Relaxed structures: Fm-3m KF(100) on Cmc21 Bi2SiO5(100)

2 cells of KF(100) on 1 of Bi2SiO5(100), with [010] along [001]; the film is strained by +3.6% and +0.6% in the plane and −0.5% along its normal. The learned potential PET-MAD placed the film on the substrate, for up to three pairs of terminations. DFT then relaxed up to 6 Å on each side of the interface, with the rest of the substrate held and the rest of the film rigid, and the same atoms of each slab alone.

The interface (12 Bi, 14 F, 14 K, 30 O and 6 Si atoms), relaxed in r2SCAN+rVV10:
76
Lattice="5.3101 0 0 0 5.467 0 0 0 53.76" pbc="T T F"
O 4.332 0.545 6.73
O 1.677 4.925 6.73
Bi 2.576 0.997 7.719
Bi 5.229 4.471 7.717
O 0.497 0.622 9.154
O 3.154 4.851 9.157
O 4.14 2.574 10.061
O 1.484 2.9 10.061
Si 0.269 1.761 10.273
Si 2.924 3.71 10.273
O 0.339 1.185 11.779
O 2.995 4.289 11.776
Bi 2.676 1.211 12.791
Bi 0.021 4.256 12.791
O 4.106 0.052 14.074
O 1.451 2.681 14.086
O 4.106 2.786 14.086
O 1.451 5.415 14.074
Bi 0.021 1.523 15.369
Bi 2.676 3.944 15.369
O 3.047 1.783 16.474
O 0.392 3.684 16.474
O 1.522 0.13 17.864
Si 2.939 0.979 17.864
Si 0.284 4.488 17.864
O 4.177 5.337 17.864
O 3.047 1.783 19.253
O 0.392 3.684 19.253
Bi 0.021 1.523 20.359
Bi 2.676 3.944 20.359
O 1.451 2.681 21.641
O 4.106 2.786 21.641
O 4.106 0.052 21.653
O 1.451 5.415 21.653
Bi 2.676 1.211 22.936
Bi 0.021 4.256 22.936
O 2.981 4.388 23.947
O 0.358 1.069 24.006
Si 0.263 1.787 25.443
Si 2.917 3.751 25.43
O 4.154 2.632 25.543
O 1.493 2.904 25.575
O 3.1 4.796 26.637
O 0.407 0.821 26.729
Bi 5.256 4.468 27.81
Bi 2.603 1.112 28.295
O 4.213 0.163 29.121
O 1.512 5.062 29.055
F 2.559 1.758 30.502
K 0.054 1.254 31.16
K 2.726 4.219 31.165
F 0.011 3.865 31.45
F 0.023 1.339 33.857
K 2.679 1.443 33.871
K 0.03 4.093 33.906
F 2.683 4.184 33.871
K 0.026 1.401 36.498
F 2.682 1.401 36.498
F 0.026 4.135 36.498
K 2.682 4.135 36.498
F 0.026 1.401 39.123
K 2.682 1.401 39.123
K 0.026 4.135 39.123
F 2.682 4.135 39.123
K 0.026 1.401 41.747
F 2.682 1.401 41.747
F 0.026 4.135 41.747
K 2.682 4.135 41.747
F 0.027 1.402 44.387
K 2.691 1.409 44.375
K 0.036 4.143 44.375
F 2.682 4.136 44.387
K 0.026 1.401 47.002
F 2.679 1.398 46.981
F 0.024 4.132 46.981
K 2.681 4.135 47.002

The strained slab of Fm-3m KF(100) alone (14 F and 14 K atoms), relaxed in r2SCAN+rVV10:
28
Lattice="5.3101 0 0 0 5.467 0 0 0 28.8" pbc="T T F"
K 0.026 1.392 6.521
F 2.681 1.391 6.539
F 0.026 4.125 6.539
K 2.681 4.125 6.521
F 0.025 1.392 9.142
F 2.68 4.125 9.142
K 2.682 1.392 9.151
K 0.026 4.125 9.151
K 0.027 1.391 11.775
F 2.682 1.391 11.775
F 0.027 4.125 11.775
K 2.682 4.125 11.775
F 0.027 1.391 14.4
K 2.682 1.391 14.4
K 0.027 4.125 14.4
F 2.682 4.125 14.4
K 0.027 1.391 17.024
F 2.682 1.391 17.024
F 0.027 4.125 17.024
K 2.682 4.125 17.024
F 0.027 1.393 19.664
K 2.691 1.399 19.652
K 0.036 4.133 19.652
F 2.682 4.126 19.664
K 0.026 1.391 22.279
F 2.68 1.389 22.259
F 0.025 4.122 22.259
K 2.681 4.125 22.279
